Relaxed structures: Cmc21 MoP2(021) on Pm-3n Cr3Si(100)

5 cells of MoP2(021) on 6 of Cr3Si(100), with [31-2] along [010]; the film is strained by +2.3% and −1.1% in the plane and −0.1% along its normal. The learned potential PET-MAD placed the film on the substrate, for up to three pairs of terminations. DFT then relaxed up to 6 Å on each side of the interface, with the rest of the substrate held and the rest of the film rigid, and the same atoms of each slab alone.

The interface (108 Cr, 40 Mo, 80 P and 36 Si atoms), relaxed in r2SCAN+rVV10:
264
Lattice="8.9318 0 0 0 13.3977 0 0 0 40.32" pbc="T T F"
Si 4.463 0.001 6.641
Si 8.929 0.001 6.641
Si 4.463 4.467 6.641
Si 8.929 4.467 6.641
Si 4.463 8.933 6.641
Si 8.929 8.933 6.641
Cr 2.231 1.044 6.876
Cr 6.697 1.044 6.876
Cr 2.229 3.417 6.875
Cr 6.695 3.417 6.875
Cr 2.231 5.51 6.876
Cr 6.697 5.51 6.876
Cr 2.229 7.882 6.875
Cr 6.695 7.882 6.875
Cr 2.231 9.976 6.876
Cr 6.697 9.976 6.876
Cr 2.229 12.348 6.875
Cr 6.695 12.348 6.875
Cr 0.003 2.234 7.646
Cr 4.468 2.234 7.646
Cr 0.003 6.7 7.646
Cr 4.468 6.7 7.646
Cr 0.003 11.166 7.646
Cr 4.468 11.166 7.646
Cr 1.092 0.001 8.924
Cr 3.373 0.001 8.923
Cr 5.558 0.001 8.924
Cr 7.839 0.001 8.923
Cr 1.092 4.467 8.924
Cr 3.373 4.467 8.923
Cr 5.558 4.467 8.924
Cr 7.839 4.467 8.923
Cr 1.092 8.933 8.924
Cr 3.373 8.933 8.923
Cr 5.558 8.933 8.924
Cr 7.839 8.933 8.923
Si 2.234 2.234 8.966
Si 6.7 2.234 8.966
Si 2.234 6.7 8.966
Si 6.7 6.7 8.966
Si 2.234 11.166 8.966
Si 6.7 11.166 8.966
Cr 0.001 2.234 9.997
Cr 4.466 2.234 9.997
Cr 0.001 6.7 9.997
Cr 4.466 6.7 9.997
Cr 0.001 11.166 9.997
Cr 4.466 11.166 9.997
Si 0 0.002 11.147
Si 4.466 0.002 11.147
Cr 2.233 1.107 11.147
Cr 6.699 1.107 11.147
Cr 2.233 3.361 11.147
Cr 6.699 3.361 11.147
Si 0 4.468 11.147
Si 4.466 4.468 11.147
Cr 2.233 5.573 11.147
Cr 6.699 5.573 11.147
Cr 2.233 7.827 11.147
Cr 6.699 7.827 11.147
Si 0 8.934 11.147
Si 4.466 8.934 11.147
Cr 2.233 10.039 11.147
Cr 6.699 10.039 11.147
Cr 2.233 12.293 11.147
Cr 6.699 12.293 11.147
Cr 0 2.233 12.25
Cr 4.466 2.233 12.25
Cr 0 6.699 12.25
Cr 4.466 6.699 12.25
Cr 0 11.165 12.25
Cr 4.466 11.165 12.25
Cr 1.116 0 13.367
Cr 3.349 0 13.367
Cr 5.582 0 13.367
Cr 7.815 0 13.367
Si 2.233 2.233 13.367
Si 6.699 2.233 13.367
Cr 1.116 4.466 13.367
Cr 3.349 4.466 13.367
Cr 5.582 4.466 13.367
Cr 7.815 4.466 13.367
Si 2.233 6.699 13.367
Si 6.699 6.699 13.367
Cr 1.116 8.932 13.367
Cr 3.349 8.932 13.367
Cr 5.582 8.932 13.367
Cr 7.815 8.932 13.367
Si 2.233 11.165 13.367
Si 6.699 11.165 13.367
Cr 8.928 11.136 14.443
Cr 4.466 2.224 14.458
Cr -0.001 2.253 14.458
Cr 0 6.705 14.486
Cr 4.473 6.712 14.484
Cr 4.465 11.159 14.51
Si 8.898 0.011 15.536
Cr 2.238 1.099 15.527
Cr 6.678 1.123 15.623
Cr 6.705 3.341 15.622
Cr 2.237 3.372 15.553
Si 0.01 4.484 15.622
Si 4.482 4.468 15.597
Cr 2.243 5.595 15.616
Cr 6.714 5.568 15.591
Cr 6.706 7.823 15.623
Si 4.465 8.957 15.649
Cr 2.226 10.04 15.64
Cr 6.695 10.044 15.631
Cr 2.225 12.265 15.583
Cr 6.685 12.285 15.619
Si 4.463 13.364 15.637
Cr 2.235 7.835 15.652
Si 8.927 8.906 15.661
Cr 0.006 11.184 16.639
Cr 4.48 2.22 16.662
Cr 8.888 2.237 16.686
Cr 4.485 6.705 16.703
Cr 0.037 6.674 16.807
Cr 4.43 11.165 16.873
Cr 1.119 0.031 17.613
Si 2.196 2.235 17.683
Cr 7.757 0.032 17.772
Cr 5.637 4.396 17.825
Cr 3.313 4.473 17.774
Si 6.787 6.613 17.811
Cr 3.304 13.383 17.815
Cr 7.825 4.364 17.857
Cr 1.166 4.461 17.866
Si 2.284 6.711 17.918
Cr 1.116 8.914 17.923
Cr 3.365 8.916 17.931
Cr 5.581 8.923 17.901
Si 2.232 11.138 17.94
Si 6.635 11.185 17.906
Cr 5.537 13.395 17.947
Si 6.692 2.194 18.001
Cr 7.857 8.958 17.97
Cr 0.014 11.569 18.698
Cr 4.374 2.122 18.788
Cr 0.104 2.083 18.897
Cr 4.558 6.769 18.897
Cr 0.147 6.395 19.006
Cr 4.3 11.255 19.2
P 4.5 4.729 19.828
P 6.367 7.926 19.839
P 1.09 13.258 19.858
P 2.518 2.348 19.978
P 8.104 10.184 20.049
P 8.833 4.21 20.057
Mo 6.795 5.569 20.403
Mo 3.415 0.096 20.637
Mo 1.616 10.82 20.621
Mo 8.682 8.111 20.738
Mo 5.192 2.732 20.844
Mo 2.466 4.52 21.05
Mo 4.219 7.256 21.149
Mo 7.886 12.571 21.055
P 3.559 9.573 21.231
Mo 6.035 9.868 21.217
P 5.443 12.316 21.18
P 1.779 6.9 21.306
P 7.183 1.508 21.38
Mo 0.641 2.099 21.391
P 6.122 4.266 22.477
P 7.771 6.72 22.485
P 0.706 9.517 22.51
P 2.429 12.201 22.488
P 4.237 1.406 22.557
P 2.553 2.721 22.739
P 4.209 5.293 22.689
P 6.021 7.949 22.749
P 7.814 10.676 22.73
P 0.606 13.329 22.748
P 0.115 3.94 23.364
P 1.868 6.786 23.493
P 3.67 9.502 23.473
P 5.44 12.123 23.453
P 7.25 1.446 23.564
Mo 2.442 4.523 24.298
Mo 4.216 7.208 24.302
Mo 6.016 9.874 24.306
Mo 7.783 12.544 24.304
Mo 0.662 1.816 24.359
Mo 8.702 6.209 24.741
Mo 5.129 0.868 24.786
Mo 6.937 3.58 24.77
Mo 1.569 8.927 24.769
Mo 3.344 11.602 24.765
P 2.664 0.564 25.105
P 4.462 3.258 25.101
P 6.231 5.934 25.101
P 8.027 8.583 25.09
P 0.871 11.287 25.098
P 8.622 0.543 26.211
P 1.476 3.223 26.211
P 3.263 5.902 26.211
P 5.049 8.582 26.211
P 6.835 11.262 26.211
P 6.816 1.71 26.412
P 8.602 4.39 26.412
P 1.457 7.07 26.412
P 3.243 9.749 26.412
P 5.029 12.429 26.412
P 2.692 0.539 27.254
P 4.479 3.219 27.254
P 6.265 5.898 27.254
P 8.051 8.578 27.254
P 0.906 11.258 27.254
Mo 5.045 0.927 28.011
Mo 6.831 3.606 28.011
Mo 8.618 6.286 28.011
Mo 1.472 8.965 28.011
Mo 3.259 11.645 28.011
Mo 2.359 2.673 28.486
Mo 4.145 5.352 28.486
Mo 5.932 8.032 28.486
Mo 7.718 10.711 28.486
Mo 0.573 13.391 28.486
P 8.82 2.345 28.816
P 1.674 5.025 28.816
P 3.461 7.704 28.816
P 5.247 10.384 28.816
P 7.033 13.063 28.816
P 5.843 2.341 29.916
P 7.63 5.02 29.916
P 0.484 7.7 29.916
P 2.271 10.38 29.916
P 4.057 13.059 29.916
P 2.256 0.812 30.168
P 4.042 3.491 30.168
P 5.829 6.171 30.168
P 7.615 8.85 30.168
P 0.469 11.53 30.168
P 8.873 2.312 30.956
P 1.728 4.991 30.956
P 3.514 7.671 30.956
P 5.301 10.35 30.956
P 7.087 13.03 30.956
Mo 0.511 0.031 31.758
Mo 2.298 2.71 31.758
Mo 4.084 5.39 31.758
Mo 5.87 8.069 31.758
Mo 7.657 10.749 31.758
Mo 6.74 1.766 32.164
Mo 8.527 4.445 32.164
Mo 1.381 7.125 32.164
Mo 3.168 9.805 32.164
Mo 4.954 12.484 32.164
P 4.327 1.427 32.415
P 6.114 4.106 32.415
P 7.9 6.786 32.415
P 0.754 9.466 32.415
P 2.541 12.145 32.415
P 8.62 2.445 33.594
P 1.474 5.124 33.594
P 3.26 7.804 33.594
P 5.047 10.483 33.594
P 6.833 13.163 33.594
P 1.505 1.296 33.731
P 3.291 3.976 33.731
P 5.077 6.655 33.731
P 6.864 9.335 33.731
P 8.65 12.015 33.731

The strained slab of Cmc21 MoP2(021) alone (40 Mo and 80 P atoms), relaxed in r2SCAN+rVV10:
120
Lattice="8.9318 0 0 0 13.3977 0 0 0 26.88" pbc="T T F"
P 2.757 2.358 6.492
P 4.544 5.038 6.49
P 6.33 7.717 6.492
P 8.116 10.397 6.491
P 0.971 13.077 6.491
Mo 3.23 0.134 7.299
Mo 5.017 2.814 7.299
Mo 6.803 5.493 7.299
Mo 8.59 8.173 7.299
Mo 1.444 10.852 7.299
Mo 0.646 1.805 7.793
Mo 2.433 4.485 7.793
Mo 4.219 7.164 7.793
Mo 6.005 9.844 7.793
Mo 7.792 12.523 7.793
P 7.078 1.535 7.871
P 8.865 4.214 7.871
P 1.719 6.894 7.871
P 3.505 9.573 7.871
P 5.292 12.253 7.871
P 4.109 1.494 9.115
P 5.895 4.173 9.116
P 7.681 6.853 9.115
P 0.536 9.532 9.116
P 2.322 12.212 9.116
P 2.319 2.627 9.357
P 4.106 5.307 9.357
P 5.892 7.986 9.357
P 7.678 10.666 9.357
P 0.533 13.345 9.357
P 7.113 1.484 10.067
P 8.899 4.163 10.067
P 1.754 6.843 10.067
P 3.54 9.522 10.067
P 5.327 12.202 10.067
Mo 0.52 1.885 10.898
Mo 2.306 4.565 10.898
Mo 4.093 7.244 10.898
Mo 5.879 9.924 10.898
Mo 7.665 12.603 10.898
Mo 5.014 0.921 11.371
Mo 6.8 3.6 11.371
Mo 8.587 6.28 11.371
Mo 1.441 8.96 11.371
Mo 3.228 11.639 11.371
P 2.535 0.614 11.696
P 4.321 3.293 11.697
P 6.108 5.973 11.696
P 7.894 8.653 11.696
P 0.749 11.332 11.697
P 8.5 0.586 12.806
P 1.354 3.265 12.806
P 3.141 5.945 12.806
P 4.927 8.625 12.806
P 6.714 11.304 12.806
P 6.694 1.753 13.007
P 8.48 4.433 13.007
P 1.335 7.112 13.007
P 3.121 9.792 13.007
P 4.908 12.471 13.007
P 2.57 0.582 13.849
P 4.357 3.261 13.849
P 6.143 5.941 13.849
P 7.929 8.62 13.849
P 0.784 11.3 13.849
Mo 4.923 0.969 14.605
Mo 6.71 3.649 14.605
Mo 8.496 6.328 14.605
Mo 1.351 9.008 14.605
Mo 3.137 11.687 14.605
Mo 0.451 0.036 15.08
Mo 2.237 2.715 15.08
Mo 4.024 5.395 15.08
Mo 5.81 8.074 15.08
Mo 7.596 10.754 15.08
P 8.698 2.388 15.41
P 1.552 5.067 15.41
P 3.339 7.747 15.41
P 5.125 10.426 15.41
P 6.912 13.106 15.41
P 5.721 2.383 16.51
P 7.508 5.063 16.51
P 0.362 7.742 16.51
P 2.149 10.422 16.51
P 3.935 13.102 16.51
P 2.134 0.854 16.762
P 3.921 3.534 16.762
P 5.707 6.213 16.762
P 7.493 8.893 16.762
P 0.348 11.572 16.762
P 8.752 2.354 17.55
P 1.606 5.034 17.55
P 3.392 7.713 17.55
P 5.179 10.393 17.55
P 6.965 13.072 17.55
Mo 0.39 0.073 18.352
Mo 2.176 2.753 18.352
Mo 3.962 5.432 18.352
Mo 5.749 8.112 18.352
Mo 7.535 10.791 18.352
Mo 6.619 1.808 18.759
Mo 8.405 4.488 18.759
Mo 1.26 7.167 18.759
Mo 3.046 9.847 18.759
Mo 4.832 12.527 18.759
P 4.206 1.469 19.009
P 5.992 4.149 19.009
P 7.778 6.828 19.009
P 0.633 9.508 19.009
P 2.419 12.188 19.009
P 8.498 2.487 20.189
P 1.352 5.167 20.189
P 3.139 7.846 20.189
P 4.925 10.526 20.189
P 6.711 13.205 20.189
P 1.383 1.339 20.326
P 3.169 4.018 20.326
P 4.956 6.698 20.326
P 6.742 9.377 20.326
P 8.528 12.057 20.326

The interface (108 Cr, 40 Mo, 80 P and 36 Si atoms), relaxed in r2SCAN+rVV10:
264
Lattice="8.9318 0 0 0 13.3977 0 0 0 40.32" pbc="T T F"
Cr 0.002 2.225 6.511
Cr 4.468 2.225 6.511
Cr 0.002 6.691 6.511
Cr 4.468 6.691 6.511
Cr 0.002 11.157 6.511
Cr 4.468 11.157 6.511
Si 2.234 2.236 7.396
Si 6.7 2.236 7.396
Si 2.234 6.702 7.396
Si 6.7 6.702 7.396
Si 2.234 11.168 7.396
Si 6.7 11.168 7.396
Cr 1.016 0.002 7.462
Cr 3.451 0.002 7.461
Cr 5.482 0.002 7.462
Cr 7.917 0.002 7.461
Cr 1.016 4.468 7.462
Cr 3.451 4.468 7.461
Cr 5.482 4.468 7.462
Cr 7.917 4.468 7.461
Cr 1.016 8.934 7.462
Cr 3.451 8.934 7.461
Cr 5.482 8.934 7.462
Cr 7.917 8.934 7.461
Cr 0 2.234 8.518
Cr 4.466 2.234 8.518
Cr 0 6.699 8.518
Cr 4.466 6.699 8.518
Cr 0 11.165 8.518
Cr 4.466 11.165 8.518
Si -0.001 0.001 9.707
Si 4.465 0.001 9.707
Cr 2.232 1.121 9.669
Cr 6.698 1.121 9.669
Cr 2.232 3.345 9.669
Cr 6.698 3.345 9.669
Si -0.001 4.466 9.707
Si 4.465 4.466 9.707
Cr 2.232 5.587 9.669
Cr 6.698 5.587 9.669
Cr 2.232 7.811 9.669
Cr 6.698 7.811 9.669
Si -0.001 8.932 9.707
Si 4.465 8.932 9.707
Cr 2.232 10.053 9.669
Cr 6.698 10.053 9.669
Cr 2.232 12.277 9.669
Cr 6.698 12.277 9.669
Cr 0.001 2.231 10.84
Cr 4.466 2.231 10.84
Cr 0.001 6.697 10.84
Cr 4.466 6.697 10.84
Cr 0.001 11.163 10.84
Cr 4.466 11.163 10.84
Cr 1.116 0 11.904
Cr 3.349 0 11.904
Cr 5.582 0 11.904
Cr 7.815 0 11.904
Si 2.233 2.233 11.904
Si 6.699 2.233 11.904
Cr 1.116 4.466 11.904
Cr 3.349 4.466 11.904
Cr 5.582 4.466 11.904
Cr 7.815 4.466 11.904
Si 2.233 6.699 11.904
Si 6.699 6.699 11.904
Cr 1.116 8.932 11.904
Cr 3.349 8.932 11.904
Cr 5.582 8.932 11.904
Cr 7.815 8.932 11.904
Si 2.233 11.165 11.904
Si 6.699 11.165 11.904
Cr 0 2.233 13.02
Cr 4.466 2.233 13.02
Cr 0 6.699 13.02
Cr 4.466 6.699 13.02
Cr 0 11.165 13.02
Cr 4.466 11.165 13.02
Cr 2.239 1.12 14.136
Cr 6.704 1.109 14.138
Cr 6.702 3.34 14.126
Cr 2.236 3.36 14.134
Si 0.002 4.467 14.126
Si 4.467 4.462 14.124
Cr 2.231 5.593 14.126
Cr 6.693 5.574 14.124
Cr 2.224 7.824 14.127
Cr 6.687 7.826 14.121
Si 4.453 8.934 14.148
Si 8.923 8.938 14.14
Cr 2.227 10.053 14.144
Cr 6.686 10.056 14.147
Cr 2.241 12.287 14.142
Si 0.003 0.003 14.152
Si 4.475 0.001 14.152
Cr 6.697 12.278 14.152
Cr 0.007 2.245 15.326
Cr 4.478 2.228 15.349
Cr 4.435 6.7 15.327
Cr 8.917 6.704 15.31
Cr 4.464 11.159 15.34
Cr 8.921 11.177 15.307
Si 2.244 2.264 16.34
Cr 5.577 4.444 16.318
Cr 1.095 4.499 16.345
Cr 3.338 4.483 16.312
Cr 7.832 4.457 16.317
Si 6.675 6.704 16.298
Cr 7.763 8.944 16.34
Cr 1.146 0.024 16.365
Cr 3.376 0.023 16.355
Si 6.713 2.196 16.361
Si 2.206 6.735 16.35
Cr 3.32 8.942 16.388
Cr 5.527 8.928 16.368
Cr 1.098 8.952 16.358
Si 2.223 11.183 16.372
Si 6.69 11.173 16.41
Cr 5.623 13.393 16.394
Cr 7.84 13.393 16.4
Cr 8.883 6.677 17.543
Cr 0.017 2.31 17.598
Cr 4.427 6.715 17.568
Cr 4.465 11.092 17.608
Cr 8.91 11.224 17.614
Cr 4.502 2.207 17.659
Cr 6.703 5.403 18.335
Cr 2.147 3.55 18.445
Cr 2.349 1.234 18.473
Cr 6.798 3.281 18.462
Si 4.419 4.498 18.484
Cr 2.156 5.695 18.496
Cr 6.536 7.743 18.469
Si 8.879 8.886 18.479
Cr 6.594 9.972 18.521
Cr 2.309 12.312 18.524
Si 4.56 13.259 18.544
Si 0.05 0.145 18.595
Cr 2.144 7.838 18.609
Cr 2.18 10.071 18.554
Cr 6.714 1.076 18.688
Si 8.901 4.529 18.74
Si 4.354 8.925 18.727
Cr 6.864 12.226 18.712
P 0.06 11.131 19.923
P 3.582 2.885 20.03
P 5.459 5.947 20.082
P 7.395 8.57 20.324
P 1.746 0.288 20.351
Mo 5.877 3.554 20.715
Mo 7.817 6.222 20.72
Mo 4.09 0.757 20.796
Mo 0.714 8.909 20.867
Mo 2.313 11.503 20.919
Mo 3.297 5.192 21.146
Mo 1.492 2.532 21.279
Mo 5.154 7.989 21.262
Mo 6.887 10.652 21.327
Mo 8.526 13.274 21.289
P 7.91 2.281 21.414
P 2.671 7.58 21.431
P 0.855 4.93 21.457
P 4.399 10.318 21.499
P 6.113 12.961 21.465
P 4.995 2.207 22.634
P 6.798 4.943 22.591
P 8.621 7.586 22.673
P 3.186 12.923 22.724
P 1.398 10.252 22.764
P 3.178 3.356 22.861
P 4.949 6.057 22.851
P 8.548 11.42 22.909
P 1.381 0.712 22.952
P 6.793 8.741 22.951
P 7.981 2.224 23.619
P 0.847 4.89 23.651
P 2.65 7.569 23.659
P 4.434 10.262 23.677
P 6.196 12.929 23.669
Mo 3.202 5.288 24.446
Mo 1.395 2.62 24.475
Mo 4.99 7.969 24.463
Mo 6.761 10.652 24.497
Mo 8.538 13.34 24.478
Mo 5.882 1.664 24.923
Mo 7.669 4.349 24.912
Mo 0.54 7.013 24.932
Mo 2.319 9.693 24.958
Mo 4.095 12.38 24.956
P 3.41 1.361 25.262
P 5.203 4.034 25.253
P 6.991 6.707 25.259
P 8.771 9.379 25.27
P 1.621 12.068 25.271
P 0.442 1.325 26.377
P 2.228 4.004 26.377
P 4.014 6.684 26.377
P 5.801 9.363 26.377
P 7.587 12.043 26.377
P 7.567 2.492 26.578
P 0.422 5.171 26.578
P 2.208 7.851 26.578
P 3.995 10.53 26.578
P 5.781 13.21 26.578
P 3.444 1.321 27.42
P 5.23 4 27.42
P 7.016 6.68 27.42
P 8.803 9.359 27.42
P 1.657 12.039 27.42
Mo 5.797 1.708 28.177
Mo 7.583 4.388 28.177
Mo 0.438 7.067 28.177
Mo 2.224 9.747 28.177
Mo 4.01 12.426 28.177
Mo 1.324 0.774 28.652
Mo 3.111 3.454 28.652
Mo 4.897 6.133 28.652
Mo 6.683 8.813 28.652
Mo 8.47 11.493 28.652
P 7.785 0.447 28.982
P 0.639 3.126 28.982
P 2.426 5.806 28.982
P 4.212 8.485 28.982
P 5.998 11.165 28.982
P 4.809 0.443 30.082
P 6.595 3.122 30.082
P 8.381 5.802 30.082
P 1.236 8.481 30.082
P 3.022 11.161 30.082
P 3.007 1.593 30.334
P 4.794 4.273 30.334
P 6.58 6.952 30.334
P 8.367 9.632 30.334
P 1.221 12.311 30.334
P 7.839 0.413 31.122
P 0.693 3.093 31.122
P 2.479 5.773 31.122
P 4.266 8.452 31.122
P 6.052 11.132 31.122
Mo 1.263 0.812 31.924
Mo 3.049 3.491 31.924
Mo 4.836 6.171 31.924
Mo 6.622 8.851 31.924
Mo 8.408 11.53 31.924
Mo 7.492 2.547 32.331
Mo 0.347 5.227 32.331
Mo 2.133 7.906 32.331
Mo 3.919 10.586 32.331
Mo 5.706 13.265 32.331
P 5.079 2.208 32.581
P 6.865 4.888 32.581
P 8.652 7.567 32.581
P 1.506 10.247 32.581
P 3.292 12.926 32.581
P 7.585 0.546 33.76
P 0.439 3.226 33.76
P 2.226 5.905 33.76
P 4.012 8.585 33.76
P 5.798 11.264 33.76
P 2.256 2.078 33.897
P 4.043 4.757 33.897
P 5.829 7.437 33.897
P 7.615 10.116 33.897
P 0.47 12.796 33.897
